Relaxed structures from a DFT study of gaseous SiF2(NiPr2); name: (diisopropylamido)difluorosilicon

They can include metastable forms and fragments. An ion may have rearranged or come apart. Learned potentials proposed many of the starting structures.

The neutral form of SiF2(NiPr2) (6 C, 2 F, 14 H, 1 N and 1 Si atoms, doublet), relaxed in ωB97X-D3(BJ):
24
pbc="F F F"
Si 1.041 2.041 0.413
F 0.055 3.144 1.044
F 1.516 2.602 -1.017
C -0.097 0.061 -2.224
C 0.479 -0.375 -0.875
C 1.982 -0.656 -0.958
N 0.157 0.603 0.181
C -0.747 0.17 1.263
C -2.145 -0.141 0.724
C -0.169 -0.987 2.083
H -1.182 0.229 -2.146
H 0.081 -0.71 -2.991
H 0.37 0.998 -2.562
H -0.012 -1.318 -0.589
H 2.369 -0.991 0.017
H 2.19 -1.438 -1.704
H 2.538 0.246 -1.261
H -0.847 1.034 1.94
H -2.549 0.725 0.179
H -2.132 -1.005 0.041
H -2.829 -0.383 1.552
H -0.836 -1.234 2.924
H 0.817 -0.717 2.491
H -0.051 -1.899 1.477

The cation of SiF2(NiPr2) (6 C, 2 F, 14 H, 1 N and 1 Si atoms, charge +1, singlet), relaxed in ωB97X-D3(BJ):
24
pbc="F F F"
Si 0.81 1.565 -0.078
F 0.106 2.949 -0.164
F 2.347 1.792 -0.161
C 0.752 0.545 2.184
C -0.108 -0.411 1.35
C -1.569 -0.449 1.777
N 0.058 0.113 -0.015
C -0.361 -0.495 -1.287
C -0.141 0.628 -2.303
C 0.427 -1.761 -1.597
H 1.83 0.362 2.069
H 0.514 0.551 3.257
H 0.515 1.627 1.921
H 0.336 -1.418 1.407
H -2.009 0.561 1.764
H -1.66 -0.86 2.793
H -2.157 -1.091 1.105
H -1.438 -0.72 -1.236
H -0.136 0.286 -3.348
H 0.896 1.059 -2.19
H -0.888 1.43 -2.21
H 0.295 -2.514 -0.806
H 1.503 -1.541 -1.691
H 0.078 -2.207 -2.541

The anion of SiF2(NiPr2) (6 C, 2 F, 14 H, 1 N and 1 Si atoms, charge -1, singlet), relaxed in ωB97X-D3(BJ):
24
pbc="F F F"
Si -0.556 -0.321 2.344
F 0.544 0.733 3.079
F -1.846 0.777 2.427
C -0.987 1.763 -0.845
C 0.09 1.346 0.17
C 1.504 1.627 -0.362
N -0.07 -0.02 0.645
C 0.034 -1.084 -0.344
C -1.3 -1.816 -0.565
C 1.147 -2.083 0.008
H -1.984 1.613 -0.404
H -0.924 1.168 -1.773
H -0.881 2.827 -1.126
H -0.047 1.985 1.057
H 1.623 2.688 -0.648
H 2.244 1.389 0.418
H 1.734 1.016 -1.253
H 0.311 -0.628 -1.313
H -1.619 -2.299 0.372
H -2.085 -1.1 -0.856
H -1.216 -2.589 -1.352
H 1.245 -2.873 -0.761
H 0.927 -2.558 0.978
H 2.111 -1.558 0.103

The neutral form of SiF(NiPr2) (6 C, 1 F, 14 H, 1 N and 1 Si atoms, singlet), relaxed in ωB97X-D3(BJ):
23
pbc="F F F"
Si -1.761 1.519 -0.913
F -1.612 1.132 -2.492
C 1.312 0.248 -1.769
C 0.338 -0.446 -0.814
C -0.422 -1.59 -1.487
N -0.585 0.522 -0.188
C -0.497 0.667 1.277
C -0.874 -0.624 2.008
C 0.862 1.213 1.721
H 0.777 0.691 -2.621
H 2.045 -0.475 -2.161
H 1.86 1.048 -1.249
H 0.937 -0.886 -0.001
H -1.094 -2.084 -0.768
H 0.282 -2.344 -1.874
H -1.026 -1.22 -2.328
H -1.256 1.426 1.545
H -0.875 -0.463 3.097
H -1.877 -0.96 1.705
H -0.161 -1.436 1.794
H 1.678 0.51 1.491
H 0.87 1.384 2.809
H 1.078 2.167 1.218

The cation of SiF(NiPr2) (6 C, 1 F, 14 H, 1 N and 1 Si atoms, charge +1, doublet), relaxed in ωB97X-D3(BJ):
23
pbc="F F F"
Si 0.158 0.295 -2.169
F 1.643 0.87 -2.141
C 0.85 -2.225 -0.632
C -0.083 -1.33 0.181
C -1.56 -1.766 0.089
N 0.025 0.033 -0.314
C -0.174 1.158 0.585
C 1.19 1.48 1.23
C -0.747 2.344 -0.19
H 0.785 -3.264 -0.277
H 1.897 -1.897 -0.555
H 0.557 -2.25 -1.7
H 0.212 -1.317 1.244
H -2.218 -1.09 0.654
H -1.653 -2.775 0.518
H -1.897 -1.802 -0.958
H -0.873 0.834 1.375
H 1.593 0.614 1.776
H 1.046 2.302 1.946
H 1.918 1.796 0.469
H -0.041 2.698 -0.964
H -0.911 3.193 0.488
H -1.715 2.099 -0.655

The anion of SiF(NiPr2) (6 C, 1 F, 14 H, 1 N and 1 Si atoms, charge -1, doublet), relaxed in ωB97X-D3(BJ):
23
pbc="F F F"
Si 0.434 1.988 1.544
F 0.961 2.957 0.228
C -0.971 0.842 -1.695
C -1.282 0.631 -0.204
C -2.265 -0.533 0.001
N -0.099 0.518 0.639
C 0.806 -0.587 0.333
C 2.1 -0.132 -0.362
C 1.132 -1.389 1.6
H -1.896 1.022 -2.273
H -0.304 1.709 -1.813
H -0.474 -0.042 -2.134
H -1.793 1.546 0.147
H -2.532 -0.612 1.066
H -1.827 -1.496 -0.313
H -3.19 -0.384 -0.585
H 0.293 -1.279 -0.361
H 2.659 0.547 0.303
H 1.875 0.426 -1.284
H 2.746 -0.994 -0.615
H 0.206 -1.787 2.047
H 1.817 -2.23 1.388
H 1.604 -0.723 2.341
